Relaxed structures from a DFT study of Ta(NtBu)(NEt2)3 adsorbed on amorphous Al2O3 with 7.2 F per nm²

They can include metastable forms and reference structures, such as a clean host or a free molecule. Learned potentials proposed many of the starting structures, and made any amorphous part.

The free adsorbate (C16H39N4Ta), relaxed in r2SCAN+rVV10:
60
C16H39N4Ta
Ta -0.005 -0.093 -0.047
C -3.365 2.037 -0.327
C -1.935 2.473 0.017
C -1.457 3.505 -1.012
C -1.915 3.098 1.418
N -1.067 1.332 -0.01
H -3.396 1.61 -1.331
H -4.051 2.886 -0.291
H -3.708 1.281 0.382
H -2.107 4.383 -1.013
H -1.462 3.067 -2.012
H -0.44 3.826 -0.782
H -0.897 3.39 1.684
H -2.272 2.378 2.156
H -2.554 3.983 1.459
C -3.073 -2.627 -0.104
C -2.4 -1.755 -1.159
N -0.966 -1.598 -0.941
C -0.153 -2.691 -1.462
C -0.021 -2.688 -2.982
H -2.981 -2.163 0.88
H -2.62 -3.62 -0.054
H -4.135 -2.755 -0.327
H -2.855 -0.764 -1.149
H -2.587 -2.176 -2.156
H -0.544 -3.66 -1.119
H 0.856 -2.618 -1.031
H -0.989 -2.823 -3.467
H 0.633 -3.497 -3.316
H 0.397 -1.738 -3.317
C 3.423 -1.078 -2.03
C 2.868 -0.37 -0.798
N 1.656 0.405 -1.045
C 1.876 1.646 -1.779
C 2.455 2.764 -0.917
H 4.32 -1.646 -1.772
H 3.696 -0.368 -2.811
H 2.686 -1.766 -2.446
H 3.648 0.269 -0.359
H 2.652 -1.121 -0.027
H 2.537 1.464 -2.637
H 0.919 1.971 -2.191
H 3.425 2.491 -0.497
H 2.591 3.675 -1.503
H 1.775 2.981 -0.09
C 1.773 0.969 3.254
C 0.426 0.296 3.004
N 0.446 -0.576 1.836
C 0.931 -1.924 2.114
C -0.115 -2.829 2.755
H 1.737 1.597 4.147
H 2.041 1.594 2.4
H 2.566 0.232 3.394
H -0.336 1.061 2.85
H 0.127 -0.273 3.894
H 1.261 -2.394 1.177
H 1.829 -1.877 2.746
H 0.303 -3.815 2.972
H -0.483 -2.407 3.692
H -0.964 -2.95 2.081
